Relaxed crystal structures

NiFe4Te4 (I4/m), relaxed in r2SCAN:
{"group": "I4/m", "cell": {"a": 9.365, "c": 4.088}, "sites": [["Ni", "2a", 0, 0, 0], ["Fe", "8h", 0.3389, 0.4089, 0], ["Te", "8h", 0.0713, 0.2709, 0]]}

Mn4NiBi4 (P-1), relaxed in r2SCAN:
{"group": "P-1", "cell": {"a": 4.09, "b": 7.261, "c": 7.339, "alpha": 89.57, "beta": 74.1, "gamma": 74.85}, "sites": [["Mn", "2i", 0.3488, 0.2494, 0.0735], ["Mn", "2i", 0.3899, 0.9369, 0.2813], ["Ni", "1a", 0, 0, 0], ["Bi", "2i", 0.0575, 0.6626, 0.1946], ["Bi", "2i", 0.2812, 0.7754, 0.6496]]}

Fe4NiSb4 (I4/m), relaxed in r2SCAN:
{"group": "I4/m", "cell": {"a": 9.206, "c": 3.988}, "sites": [["Ni", "2a", 0, 0, 0], ["Fe", "8h", 0.3357, 0.4108, 0], ["Sb", "8h", 0.0745, 0.2741, 0]]}

NiCo4Te4 (P-1), relaxed in r2SCAN:
{"group": "P-1", "cell": {"a": 6.855, "b": 6.908, "c": 7.909, "alpha": 72.17, "beta": 73.03, "gamma": 84.25}, "sites": [["Ni", "2i", 0.0021, 0.0054, 0.2358], ["Co", "2i", 0.0793, 0.2475, 0.4202], ["Co", "2i", 0.0805, 0.2562, 0.9145], ["Co", "2i", 0.247, 0.92, 0.456], ["Co", "2i", 0.2533, 0.9169, 0.9566], ["Te", "2i", 0.1904, 0.6476, 0.289], ["Te", "2i", 0.1943, 0.6504, 0.7888], ["Te", "2i", 0.3487, 0.1862, 0.6194], ["Te", "2i", 0.3493, 0.1917, 0.1154]]}

Mn4NiSb4 (I4/m), relaxed in r2SCAN:
{"group": "I4/m", "cell": {"a": 9.676, "c": 3.968}, "sites": [["Ni", "2a", 0, 0, 0], ["Mn", "8h", 0.3219, 0.3988, 0], ["Sb", "8h", 0.0673, 0.2696, 0]]}

Mn2Fe2NiBi4 (C2/m), relaxed in r2SCAN:
{"group": "I2/m", "cell": {"a": 9.176, "b": 4.051, "c": 10.296, "beta": 92.02}, "sites": [["Ni", "2a", 0, 0, 0], ["Mn", "4i", 0.3522, 0, 0.4236], ["Fe", "4i", 0.385, 0, 0.6731], ["Bi", "4i", 0.072, 0, 0.2633], ["Bi", "4i", 0.7025, 0, 0.0696]]}

Mn4NiSb4 (P63/mmc), relaxed in r2SCAN:
{"group": "P6_3/mmc", "cell": {"a": 8.415, "c": 5.772}, "sites": [["Mn", "2a", 0, 0, 0], ["Mn", "6g", 0.5, 0, 0], ["Ni", "2c", "1/3", "2/3", 0.25], ["Sb", "2d", "1/3", "2/3", 0.75], ["Sb", "6h", 0.1608, 0.3216, 0.25]]}

Fe4NiSn4 (C2/m), relaxed in r2SCAN:
{"group": "C2/m", "cell": {"a": 12.812, "b": 4.076, "c": 6.154, "beta": 90.09}, "sites": [["Fe", "4i", 0.3928, 0, 0.9289], ["Fe", "4i", 0.4564, 0, 0.3008], ["Ni", "2a", 0, 0, 0], ["Sn", "4i", 0.1042, 0, 0.3702], ["Sn", "4i", 0.1877, 0, 0.8118]]}

Fe2NiSb2 (C2/m), relaxed in r2SCAN:
{"group": "C2/m", "cell": {"a": 12.495, "b": 4.01, "c": 8.528, "beta": 127.88}, "sites": [["Fe", "4i", 0.0766, 0, 0.7668], ["Fe", "4i", 0.1449, 0, 0.5556], ["Ni", "2a", 0, 0, 0], ["Ni", "2d", 0, 0.5, 0.5], ["Sb", "4i", 0.2532, 0, 0.1683], ["Sb", "4i", 0.4172, 0, 0.7287]]}

NiFe2InTe3 (C2/m), relaxed in r2SCAN:
{"group": "C2/m", "cell": {"a": 9.491, "b": 16.01, "c": 4.25, "beta": 90.86}, "sites": [["Ni", "4i", 0.179, 0, 0.7447], ["Fe", "8j", 0.0773, 0.0759, 0.2335], ["In", "4g", 0, 0.3347, 0], ["Te", "4i", 0.3411, 0, 0.2543], ["Te", "8j", 0.1689, 0.1629, 0.7385]]}
